Crystal record: LiCdBiF6 (P3)

This crystal was modelled from NaHgBiF6 (P3; itself a constructed crystal) by replacing Na by Li, then replacing Hg by Cd.

How was it computed?
Our DFT code relaxed the cell in r2SCAN, with our DFT code's soft PAW datasets, plane waves to 500 eV, Gaussian smearing of 0.02 eV. That geometry also served for the hybrid HSE06 (VASP). A copy was also relaxed with PBEsol (our DFT code).

Computing times, on virtual CPUs of a shared AMD EPYC server
Method | k-points | One run
r2SCAN (our DFT code) | 5×5×7 | 39 s on 1 CPU
PBEsol (our DFT code) | 5×5×7 | 26 s on 1 CPU
r2SCAN+D3(BJ)+SOC (our DFT code) | 5×5×7 | 72 s on 1 CPU
SCAN+rVV10 (VASP) | 5×5×7 | not given
DSH (VASP) | 3×3×4 | not given
HSE06 (VASP) | 3×3×4 | not given
RPA@r2SCAN (VASP) | n/a | not given
HSE06+BSE (VASP) | 5×5×7 | not given
One run is the wall time to compute the 9-atom cell from scratch, at fixed geometry with those k-points, plus any analysis of its bands, orbitals and charges, which differs between methods. One run of DSH (VASP) leaves out the run for its permittivity. Semilocal runs correct the energies, forces and stresses of HSE06 (VASP) for a coarse k-mesh, and a single run's time leaves them out. The time of a method with +BSE in its name includes its semilocal bands and screening, but not the run whose gap it borrows. The RPA's time for a cell covers about twenty starts of its program, on the primitive cell and several k-meshes, which count as one run.

Spin-orbit coupling is left out of the properties listed below, though the crystal holds Bi. The HSE06 k-mesh is coarse, which can put its gap about 0.05 eV off.

Where are the atoms?
The crystal is trigonal (P3). Its primitive cell in POSCAR format:
LiCdBiF6
1.0
0 2.8727 -4.9756
0 2.8727 4.9756
3.7389 0 0
F Li Cd Bi
6 1 1 1
Direct
0.0816 0.3754 0.8088
0.6246 0.7063 0.8088
0.2937 0.9184 0.8088
0.3666 0.2811 0.2906
0.7189 0.0854 0.2906
0.9146 0.6334 0.2906
0 0 0.0493
0.6667 0.3333 0.788
0.3333 0.6667 0.306

What does the calculation predict?
Property | Method and value
Band gap (eV) | r2SCAN gives 5.04, HSE06 gives 6.02, PBEsol gives 4.36
Formation energy (eV/atom) | r2SCAN gives −2.673, PBEsol gives −2.443
Volume per atom (Å³) | r2SCAN gives 11.88, PBEsol gives 11.88
Mean static permittivity | r2SCAN gives 27.1, PBEsol gives 24.9
Bulk modulus (GPa) | PBEsol gives 79

In r2SCAN the gap is indirect; the valence edge is mainly F p and Bi s. In VASP, PBEsol gives a mean static permittivity of 22.3 (while in our DFT code it gives 24.9). The hybrid DSH in the program VASP disagrees on the band gap, giving 8.07 eV. Excitons were added by the Bethe-Salpeter equation (HSE06+BSE, in VASP), on PBEsol bands moved rigidly to the gap of HSE06. In tests, such excitons' binding energies lay up to 35% above those of published calculations. The ions are held still. In a polar crystal their screening weakens the real binding, at times severalfold if it is well under 1 eV. The equation's k-mesh and limited bands can put its refractive index 5% off, or 10% near the absorption edge. HSE06's gap is often 1 to 3 eV too narrow in a wide-gap crystal, and about 1 eV in a thin film, which puts the excitons too low by as much, and an index up to 15% too high. In HSE06+BSE, the lowest direct exciton's binding energy is 0.98 eV, the lowest bright exciton's energy is 5.52 eV and the mean refractive index at 589 nm is 1.85. The binding energy counts from the smallest direct gap, and that exciton is bright.

What is known of its stability?
At 0 K, r2SCAN finds no imaginary vibration at the zone centre. The RPA's numerical error is about 5 meV per atom in a crystal with a clear gap and 15 in one without, or at times three times that, so it doesn't resolve smaller differences. In RPA@r2SCAN (VASP), at the r2SCAN geometry, this crystal's formation energy from the elements is −2.562 eV/atom.